Relaxed structures from a DFT study of the gas-phase protolysis RhCl(CO)2 + N2H4 → Rh(NH2NH)(CO)2 + HCl

They can include metastable forms and fragments. Learned potentials proposed many of the starting structures.

A free molecule (2 C, 3 H, 2 N, 2 O and 1 Rh atoms, singlet), relaxed in ωB97X-D3(BJ):
10
pbc="F F F"
Rh -0.195 0.221 -0.297
C -0.223 0.244 -2.169
O -0.232 0.254 -3.311
C -1.921 0.981 -0.142
O -2.971 1.418 -0.027
N 1.564 -0.545 0.304
H 1.595 -1.553 0.16
N 0.764 -0.304 1.45
H 0.447 -1.111 1.976
H 1.173 0.395 2.057

The reactants' complex (2 C, 1 Cl, 4 H, 2 N, 2 O and 1 Rh atoms, singlet), relaxed in ωB97X-D3(BJ):
12
pbc="F F F"
Rh -0.851 0.152 -0.278
C -2.462 1.001 -0.696
O -3.448 1.524 -0.911
C -0.508 -0.262 -2.058
O -0.28 -0.518 -3.147
Cl -1.162 0.653 1.974
N 1.896 0.211 0.84
H 2.52 -0.199 1.53
H 1.361 0.933 1.316
N 0.935 -0.776 0.435
H 1.391 -1.39 -0.23
H 0.608 -1.331 1.225

An intermediate (2 C, 1 Cl, 4 H, 2 N, 2 O and 1 Rh atoms, singlet), relaxed in ωB97X-D3(BJ):
12
pbc="F F F"
Rh -0.217 0.612 -0.523
C -0.126 0.77 -2.394
O -0.046 0.849 -3.526
C -1.522 1.96 -0.423
O -2.309 2.776 -0.335
Cl -0.606 -2.884 1.321
N 0.325 -0.165 1.3
H -0.259 -0.956 1.701
H 0.905 0.314 1.98
N 1.06 -0.795 0.259
H 2.064 -0.679 0.339
H 0.729 -1.803 0.301
